Relaxed surfaces of HgTiO3 (R-3c)

Miller indices refer to the conventional cell with roughly a = 5.4 Å, c = 13.6 Å. A slab's termination, or an adsorbate's site, needn't be the most stable one. Unless it was free, the lattice is the bulk crystal's, which may come from another functional.

A (12-32) slab (24 Hg, 72 O and 24 Ti atoms), relaxed in r2SCAN with the first 44 atoms held:
120
Lattice="7.7033 0 0 -0.5231 17.3725 0 0 0 24.9396" pbc="T T F"
Hg 1.839 0.948 10.763
Hg 5.69 0.948 10.763
Hg 1.577 9.634 10.763
Hg 5.429 9.634 10.763
O 0.096 5.44 11.048
O 3.686 14.126 11.048
O 5.603 3.704 11.19
O 1.49 12.391 11.19
O 0.009 8.196 11.474
O 3.599 16.882 11.474
Ti 3.677 3.565 11.617
Ti 7.529 3.565 11.617
Ti 3.416 12.251 11.617
Ti 7.267 12.251 11.617
O 3.233 7.62 11.759
O 6.823 16.307 11.759
O 1.751 3.426 12.044
O 5.342 12.112 12.044
O 7.259 1.691 12.185
O 3.145 10.377 12.185
Hg 1.664 6.182 12.47
Hg 5.516 6.182 12.47
Hg 1.403 14.869 12.47
Hg 5.254 14.869 12.47
O 4.035 1.988 12.754
O -0.078 10.674 12.754
O 1.839 0.253 12.896
O 5.429 8.939 12.896
O 3.948 4.744 13.181
O -0.166 13.431 13.181
Ti 3.764 0.113 13.323
Ti 7.616 0.113 13.323
Ti 3.503 8.8 13.323
Ti 7.355 8.8 13.323
O 7.171 4.169 13.465
O 3.058 12.855 13.465
O 1.577 8.66 13.75
O 5.167 17.347 13.75
O 7.084 6.925 13.892
O 2.971 15.611 13.892
Hg 1.751 2.731 14.176
Hg 5.603 2.731 14.176
Hg 1.49 11.417 14.176
Hg 5.342 11.417 14.176
O 2.11 6.347 6.279
Hg 1.326 4.582 6.744
Hg 1.024 7.883 6.889
O 0.602 2.723 7.039
O 3.152 0.881 7.41
O 3.912 3.827 7.443
O 6.652 12.527 7.406
O 0.009 9.474 7.536
O 5.019 10.337 7.608
Hg 1.445 16.648 7.57
O 2.101 11.523 7.742
Hg 5.062 13.689 7.888
Hg 5.423 5.022 7.964
Hg 1.227 13.341 8.047
Ti 6.702 10.817 8.089
O 0.151 15.146 8.051
Ti 3.953 2.214 8.268
O 7.02 6.131 8.309
O 3.38 14.761 8.287
O 5.73 1.801 8.474
Ti 7.576 1.99 8.497
Ti 3.467 10.643 8.507
O 0.367 0.343 9.207
O 3.252 9.021 9.369
O 1.59 7.064 9.479
O 5.337 15.996 9.565
O 0.223 3.086 9.83
Ti -0.144 6.84 9.939
O 3.949 11.705 9.858
Ti 7.08 15.583 9.92
O 3.394 2.386 10.028
O 6.99 10.983 9.967
Ti 3.399 15.531 10.012
Ti 3.476 6.976 10.09
O 5.39 7.232 10.199
O 1.535 15.716 10.297
O 3.42 5.224 10.514
O 6.945 13.859 10.464
O 3.76 7.141 14.426
O -0.288 15.878 14.476
O 5.123 14.021 14.643
O 1.79 5.132 14.74
Ti 3.705 5.389 14.85
O 3.786 9.978 14.912
Ti 3.258 14.207 14.928
O 0.19 1.381 14.972
Ti 7.324 5.524 15.001
Ti -0.423 14.154 15.02
O 3.231 0.659 15.082
O 6.957 9.279 15.11
O 1.32 13.741 15.374
O 5.59 5.301 15.461
O 3.929 3.344 15.57
O 6.814 12.022 15.733
Ti 3.713 1.722 16.433
Ti 7.308 10.375 16.443
O 1.45 10.564 16.466
O 0.16 6.234 16.63
Ti 3.227 10.151 16.671
O 3.277 14.976 16.653
Ti 0.479 1.548 16.85
O 6.506 14.592 16.889
Hg 5.43 16.397 16.892
Hg 1.757 7.342 16.976
Hg 1.595 16.049 17.051
O 5.079 0.842 17.197
O 2.161 2.028 17.331
O 7.172 2.89 17.403
Hg 5.212 13.089 17.369
O 3.269 8.538 17.496
O 4.028 11.484 17.529
O 0.005 17.211 17.534
O 6.578 9.642 17.9
Hg 6.156 4.482 18.05
Hg 5.854 7.783 18.196
O 5.07 6.018 18.661

A (01-15) slab (20 Hg, 60 O and 20 Ti atoms), relaxed in r2SCAN with the first 36 atoms held:
100
Lattice="5.3851 0 0 0 18.01 0 0 0 26.4744" pbc="T T F"
O 1.571 7.797 11.079
O 4.263 16.802 11.079
Ti 0 0.373 11.471
Ti 2.693 9.378 11.471
O 1.122 1.954 11.863
O 3.814 10.959 11.863
Hg 2.693 6.12 12.06
O 4.936 6.12 12.06
Hg 0 15.125 12.06
O 2.243 15.125 12.06
O 3.814 1.282 12.256
O 1.122 10.287 12.256
Ti 2.693 2.863 12.648
Ti 0 11.868 12.648
O 1.571 4.443 13.041
O 4.263 13.448 13.041
Hg 0 8.61 13.237
O 3.142 8.61 13.237
O 0.449 17.615 13.237
Hg 2.693 17.615 13.237
O 4.263 3.772 13.434
O 1.571 12.777 13.434
Ti 0 5.353 13.826
Ti 2.693 14.358 13.826
O 1.122 6.933 14.218
O 3.814 15.938 14.218
Hg 0 2.095 14.415
O 2.243 2.095 14.415
Hg 2.693 11.1 14.415
O 4.936 11.1 14.415
O 3.814 6.262 14.611
O 1.122 15.267 14.611
Ti 2.693 7.842 15.003
Ti 0 16.847 15.003
O 4.263 0.418 15.396
O 1.571 9.423 15.396
O 2.541 9.723 7.039
O 0.11 0.555 7.185
O 2.206 5.685 7.319
Hg 2.38 7.723 7.293
Hg 0.298 4.965 7.416
O 4.245 3.549 7.879
O 1.357 12.467 8.134
Ti 0.01 2.028 8.183
Ti 2.546 11.094 8.24
Hg 0.343 16.769 8.15
O 1.647 2.765 8.544
O 0.265 7.869 8.552
O 4.281 11.736 8.582
O 3.168 16.816 8.62
Hg 5.143 9.836 8.68
Ti 2.812 4.6 9.183
Ti 0.093 13.378 9.218
O 0.953 15.051 9.161
O 3.976 5.886 9.469
Hg 2.624 1.073 9.607
O 3.778 14.25 9.69
O 4.856 1.328 9.766
O 2.196 10.249 9.765
O 1.231 5.313 9.881
Ti 2.838 15.956 10.072
Ti 5.373 7.116 10.27
O 1.484 17.485 10.624
O 4.213 8.445 10.747
O 3.187 3.614 10.798
O 0.503 12.746 10.853
Hg 0.05 3.767 10.97
Hg 2.804 12.719 10.974
Hg 2.804 4.501 15.5
Hg 0.05 13.454 15.504
O 0.503 4.474 15.621
O 4.213 8.775 15.727
O 3.187 13.606 15.677
O 1.484 17.745 15.85
Ti 5.373 10.105 16.205
Ti 2.838 1.265 16.403
O 1.231 11.907 16.593
O 2.196 6.971 16.71
O 4.856 15.893 16.708
O 3.778 2.971 16.784
Hg 2.624 16.147 16.867
O 3.976 11.334 17.006
O 0.953 2.169 17.313
Ti 0.093 3.842 17.257
Ti 2.812 12.62 17.291
Hg 5.143 7.384 17.794
O 3.168 0.404 17.855
O 4.281 5.484 17.892
O 0.265 9.351 17.923
O 1.647 14.455 17.93
Ti 2.546 6.127 18.234
Hg 0.343 0.451 18.324
O 1.357 4.754 18.34
Ti 0.01 15.192 18.292
O 4.245 13.671 18.595
Hg 0.298 12.255 19.059
Hg 2.38 9.497 19.181
O 2.206 11.536 19.156
O 0.11 16.665 19.289
O 2.541 7.497 19.436

A (10-11) slab (12 Hg, 36 O and 12 Ti atoms), relaxed in r2SCAN with the first 24 atoms held:
60
Lattice="5.3851 0 0 0 9.6109 0 0 0 27.9385" pbc="T T F"
Hg 2.693 1.579 11.763
O 4.936 1.579 11.763
Hg 0 6.384 11.763
O 2.243 6.384 11.763
O 3.814 4.107 12.131
O 1.122 8.913 12.131
Ti 0 3.157 12.866
Ti 2.693 7.963 12.866
O 1.571 2.207 13.601
O 4.263 7.012 13.601
O 0.449 4.736 13.969
Hg 2.693 4.736 13.969
Hg 0 9.541 13.969
O 3.142 9.541 13.969
O 4.263 2.459 14.337
O 1.571 7.264 14.337
Ti 2.693 1.509 15.072
Ti 0 6.314 15.072
O 1.122 0.559 15.808
O 3.814 5.364 15.808
Hg 0 3.087 16.176
O 2.243 3.087 16.176
Hg 2.693 7.893 16.176
O 4.936 7.893 16.176
O 2.609 2.412 7.099
Hg 3.554 4.164 7.107
O 4.58 5.897 7.169
O 2.424 9.163 7.701
Ti 2.777 1.138 8.405
Ti 0.035 6.342 8.707
O 1.349 5.21 9.142
Hg 2.876 7.755 9.139
O 4.4 0.778 9.191
Hg 0.121 2.915 9.533
O 0.433 8.007 9.465
O 3.391 3.403 9.616
O 1.54 1.146 9.87
O 4.011 6.025 9.888
Ti 5.314 9.512 10.63
Ti 2.651 4.672 10.688
O 3.838 8.657 11.349
O 1.144 3.829 11.431
O 1.144 5.642 16.508
O 3.838 0.814 16.589
Ti 2.651 4.799 17.251
Ti 5.314 9.57 17.309
O 4.011 3.446 18.05
O 1.54 8.325 18.069
O 3.391 6.068 18.323
Hg 0.121 6.556 18.405
O 0.433 1.464 18.474
O 4.4 8.693 18.748
Hg 2.876 1.716 18.799
O 1.349 4.261 18.797
Ti 0.035 3.129 19.232
Ti 2.777 8.334 19.534
O 2.424 0.308 20.237
O 4.58 3.574 20.77
Hg 3.554 5.307 20.832
O 2.609 7.059 20.839
